Relaxed point defects in Tm2TiO5 (Pnma)

Each is one defect in a periodic cell, named by the atoms that it adds and removes. Nearby atoms may have rearranged, and its site needn't be the most stable one. Unless it was free, the lattice is the bulk crystal's, which may come from another functional.

One interstitial Br atom (BrO60Ti12Tm24, charge -1), relaxed in HSE06:
97
Lattice="10.1788 0 0 0 10.8595 0 0 0 11.119" pbc="T T T"
O 2.458 8.146 0.421
O 2.269 0.886 0.495
O 2.27 4.546 0.495
Tm 3.704 2.716 0.622
Tm 3.702 6.352 0.613
Tm 3.702 9.94 0.613
O 5.03 0.931 1.177
O 5.03 4.501 1.176
O 5.015 8.146 1.192
O 7.757 0.912 1.309
Ti 8.434 2.716 1.331
O 7.757 4.521 1.309
Ti 8.391 6.344 1.37
O 7.619 8.146 1.359
Ti 8.392 9.948 1.37
O 10.162 2.716 1.7
O 10.031 6.228 2.095
O 10.031 10.064 2.094
Tm 1.212 0.918 2.524
O 2.545 2.716 2.545
Tm 1.212 4.515 2.525
O 2.5 6.34 2.546
Tm 1.205 8.146 2.532
O 2.5 9.952 2.546
O 7.595 2.716 3.027
O 7.496 6.327 3.016
O 7.496 9.965 3.016
Tm 6.272 0.921 3.078
Tm 6.272 4.511 3.078
Tm 6.22 8.146 3.103
O 5.071 2.716 3.894
O 5.034 6.315 3.906
O 5.034 9.977 3.906
O 2.664 0.909 4.288
Ti 3.345 2.716 4.261
O 2.664 4.524 4.287
Ti 3.309 6.348 4.278
O 2.69 8.146 4.278
Ti 3.31 9.944 4.278
O 10.141 0.993 4.402
O 10.14 4.439 4.402
O 10.166 8.146 4.461
Tm 8.814 2.716 4.943
Tm 8.846 6.313 4.862
Tm 8.845 9.98 4.862
O 7.426 8.146 5.039
O 7.392 0.904 5.052
O 7.393 4.53 5.052
O 2.819 2.716 6.065
O 2.757 6.341 6.089
O 2.757 9.951 6.089
Tm 1.371 0.927 6.19
Tm 1.371 4.506 6.19
Tm 1.281 8.146 6.389
O 0.006 6.189 6.656
O 0.006 10.103 6.656
O 0.064 2.716 6.777
O 7.529 2.716 6.842
O 7.533 6.335 6.836
Ti 6.893 8.146 6.848
O 7.533 9.957 6.836
Ti 6.863 0.904 6.86
Ti 6.863 4.529 6.86
O 5.134 0.922 7.235
O 5.134 4.511 7.235
O 5.18 8.146 7.206
Tm 3.94 6.299 8.03
Tm 3.94 9.994 8.03
O 2.6 0.923 8.11
Tm 3.89 2.716 8.053
O 2.599 4.51 8.11
O 2.827 8.146 8.114
O 0.333 8.146 8.469
O 7.672 0.904 8.571
Tm 8.965 2.716 8.635
O 7.672 4.528 8.571
Tm 8.995 6.348 8.587
O 7.702 8.146 8.599
Tm 8.995 9.945 8.587
O 0.018 0.892 9.424
O 0.018 4.541 9.424
Ti 1.817 8.146 9.673
Ti 1.744 0.907 9.803
O 2.408 2.716 9.847
Ti 1.744 4.525 9.803
O 2.401 6.33 9.79
O 2.401 9.962 9.789
O 5.131 2.717 9.939
O 5.128 6.322 9.945
O 5.128 9.97 9.945
Tm 6.47 0.908 10.511
Tm 6.471 4.525 10.511
Tm 6.455 8.146 10.517
O 7.886 2.717 10.634
O 7.797 6.299 10.657
O 7.797 9.994 10.657
Br 9.948 8.145 11.05
